Relaxed surfaces of Zr3GeO8 (I-42m)

Miller indices refer to the conventional cell with roughly a = 5.0 Å, c = 10.5 Å. A slab's termination, or an adsorbate's site, needn't be the most stable one. Unless it was free, the lattice is the bulk crystal's, which may come from another functional.

A (001) slab (2 Ge, 16 O and 6 Zr atoms), relaxed in r2SCAN with the first 8 atoms held:
24
Lattice="5.0149 0 0 0 5.0149 0 0 0 24.7471" pbc="T T F"
Zr 2.507 0 11.054
Zr 0 2.507 11.054
O 4.032 0.983 12
O 0.983 4.032 12
O 1.438 1.438 12.747
O 3.577 3.577 12.747
Zr 0 0 13.677
Ge 2.507 2.507 13.677
O 1.166 1.166 7.562
O 3.849 3.849 7.562
Ge 0 0 8.259
Zr 2.507 2.507 8.49
O 3.937 1.078 9.227
O 1.078 3.937 9.227
O 1.546 1.546 10.166
O 3.469 3.469 10.166
O 3.588 1.427 14.574
O 1.427 3.588 14.574
O 1.004 1.004 15.407
O 4.011 4.011 15.407
Zr 2.507 0 16.298
Zr 0 2.507 16.298
O 3.667 1.348 17.245
O 1.348 3.667 17.245

A (100) slab (5 Ge, 40 O and 15 Zr atoms), relaxed in r2SCAN:
60
Lattice="5.0149 0 0 0 10.4934 0 0 0 27.1683" pbc="T T F"
O 3.755 1.168 7.51
O 1.26 9.325 7.51
O 3.985 4.103 7.703
O 1.03 6.39 7.703
Zr 0 0 8.527
Zr 2.881 2.587 8.56
Ge 0 5.247 8.558
Zr 2.134 7.907 8.56
O 1.039 1.702 9.262
O 3.976 8.791 9.262
O 1.135 4.329 9.607
O 3.879 6.164 9.607
O 3.637 0.958 10.073
O 1.378 9.536 10.073
O 3.543 3.5 10.215
O 1.472 6.994 10.215
Zr 0.1 2.567 11.048
Zr 4.915 7.926 11.048
Ge 2.507 0 11.052
Zr 2.507 5.247 11.063
O 1.417 0.946 12.067
O 1.522 3.572 12.056
O 3.493 6.922 12.056
O 3.598 9.547 12.067
O 3.93 4.316 12.537
O 1.085 6.177 12.537
O 4.04 1.671 12.624
O 0.975 8.823 12.624
Zr 0 0 13.584
Zr 2.507 2.66 13.584
Ge 0 5.247 13.584
Zr 2.507 7.833 13.584
O 0.975 1.671 14.545
O 4.04 8.823 14.545
O 1.085 4.316 14.631
O 3.93 6.177 14.631
O 3.598 0.946 15.102
O 3.493 3.572 15.112
O 1.522 6.922 15.112
O 1.417 9.547 15.102
Ge 2.507 0 16.116
Zr 4.915 2.567 16.121
Zr 2.507 5.247 16.105
Zr 0.1 7.926 16.121
O 1.472 3.5 16.953
O 3.543 6.994 16.953
O 1.378 0.958 17.095
O 3.637 9.536 17.095
O 3.879 4.329 17.562
O 1.135 6.164 17.562
O 3.976 1.702 17.906
O 1.039 8.791 17.906
Zr 0 0 18.642
Zr 2.134 2.587 18.608
Ge 0 5.247 18.61
Zr 2.881 7.907 18.608
O 1.03 4.103 19.465
O 3.985 6.39 19.465
O 1.26 1.168 19.659
O 3.755 9.325 19.659

A (105) slab (6 Ge, 48 O and 18 Zr atoms), relaxed in r2SCAN with the first 27 atoms held:
72
Lattice="5.0149 0 0 -2.5074 13.5908 0 0 0 26.8623" pbc="T T F"
O 1.524 5.893 11.372
O 1.069 3.371 11.618
Zr 2.507 7.664 11.657
O 1.438 11.617 11.837
O 3.491 4.079 12.131
Zr 0 13.303 12.141
O 0.983 8.937 12.15
O 3.946 1.398 12.444
Zr 0 5.351 12.625
O -1.438 9.645 12.663
O -0.983 7.123 12.909
Ge 2.507 10.99 13.109
O 1.524 1.267 13.308
Zr 2.507 3.038 13.593
O -1.438 12.336 13.554
O 1.438 6.991 13.773
O 0.983 4.311 14.086
Zr 0 8.677 14.077
O 0.983 13.043 14.067
O 1.438 10.363 14.38
Zr 0 0.725 14.561
O 3.577 5.018 14.599
O 4.032 2.496 14.845
Ge 2.507 6.364 15.045
O -0.983 10.232 15.244
O 3.577 7.71 15.49
Zr 0 12.003 15.529
O 3.75 1.826 7.377
O -0.997 7.547 7.942
Zr -0.264 3.374 8.11
O -1.376 13.385 8.171
O 3.359 4.645 8.341
Zr 2.819 9.066 8.576
O -1.041 10.61 8.69
Zr 2.526 1.065 8.767
O 0.865 5.252 8.788
O 1.474 2.783 8.999
Ge -0.052 6.701 9.166
O 1.534 10.649 9.273
O 1.188 7.973 9.594
Zr -2.25 12.316 9.581
O 3.941 2.642 9.931
O 1.074 13.478 10.032
Zr 2.434 4.447 10.135
O -1.391 8.733 10.336
O -1.121 6.131 10.486
Zr 0.142 10.118 10.645
O 1.123 0.694 10.729
O -0.949 11.786 11.026
Ge 0.032 2.02 11.208
O 1.364 2.212 15.71
O 1.032 8.361 16.02
O -1.605 13.147 15.978
Zr -0.064 3.969 16.102
O 1.463 5.732 16.345
Zr 2.632 9.461 16.601
O 3.524 0.398 16.712
O 1.469 11.333 16.863
Ge 2.35 1.759 17.119
O -0.963 5.625 17.293
O 3.425 3.106 17.448
Zr 0.139 7.401 17.602
O 0.949 3.657 17.828
O -1.035 11.404 17.842
Zr 2.591 13.074 17.896
O -1.458 8.48 17.993
Zr 2.315 4.991 18.137
O 1.347 0.936 18.328
O 1.081 9.316 18.491
Ge 0.556 10.941 18.46
O 1.281 6.432 18.945
O 1.376 12.225 19.312

A (110) slab (6 Ge, 48 O and 18 Zr atoms), relaxed in r2SCAN:
72
Lattice="7.0921 0 0 0 10.4934 0 0 0 25.6382" pbc="T T F"
O 1.395 1.577 7.543
O 5.697 1.577 7.543
O 2.015 9.307 7.546
O 5.077 9.307 7.546
Zr 0 0.227 7.775
Ge 3.546 9.947 8.077
O 3.546 3.491 8.766
O 0 6.48 9.004
O 0 8.987 9.019
O 3.546 0.875 9.099
Zr 1.834 2.597 9.203
Zr 5.259 2.597 9.203
Zr 1.644 7.838 9.339
Zr 5.448 7.838 9.339
O 0 3.665 9.365
O 3.546 6.43 9.444
O 3.546 8.904 9.625
O 0 1.01 9.691
Zr 0 5.244 10.829
Ge 3.546 5.337 10.847
O 2.04 4.379 10.894
O 5.052 4.379 10.894
O 2.172 1.688 11.06
O 4.92 1.688 11.06
O 1.395 6.943 11.082
O 5.697 6.943 11.082
O 1.508 9.54 11.094
O 5.584 9.54 11.094
Ge 0 10.488 11.147
Zr 3.546 0.042 11.2
O 0 3.579 12.314
O 3.546 6.163 12.469
O 3.546 8.817 12.481
O 0 0.942 12.617
Zr 1.756 2.638 12.782
Zr 5.336 2.638 12.782
Zr 1.756 7.885 12.856
Zr 5.336 7.885 12.856
O 0 6.189 13.022
O 3.546 0.916 13.169
O 3.546 3.57 13.157
O 0 8.826 13.324
Zr 3.546 5.288 14.438
O 1.508 4.294 14.544
O 5.584 4.294 14.544
Ge 0 5.241 14.491
O 1.395 1.696 14.556
O 5.697 1.696 14.556
O 2.172 6.935 14.578
O 4.92 6.935 14.578
O 2.04 9.625 14.744
O 5.052 9.625 14.744
Ge 3.546 0.091 14.791
Zr 0 10.491 14.809
O 0 6.257 15.947
O 3.546 3.657 16.013
O 3.546 1.183 16.194
Zr 1.644 2.591 16.3
Zr 5.448 2.591 16.3
O 0 8.912 16.274
Zr 1.834 7.844 16.436
Zr 5.259 7.844 16.436
O 3.546 6.122 16.539
O 0 1.233 16.634
O 0 3.741 16.619
O 3.546 8.738 16.872
Ge 3.546 4.701 17.561
Zr 0 5.474 17.864
O 2.015 4.06 18.092
O 5.077 4.06 18.092
O 1.395 6.824 18.096
O 5.697 6.824 18.096
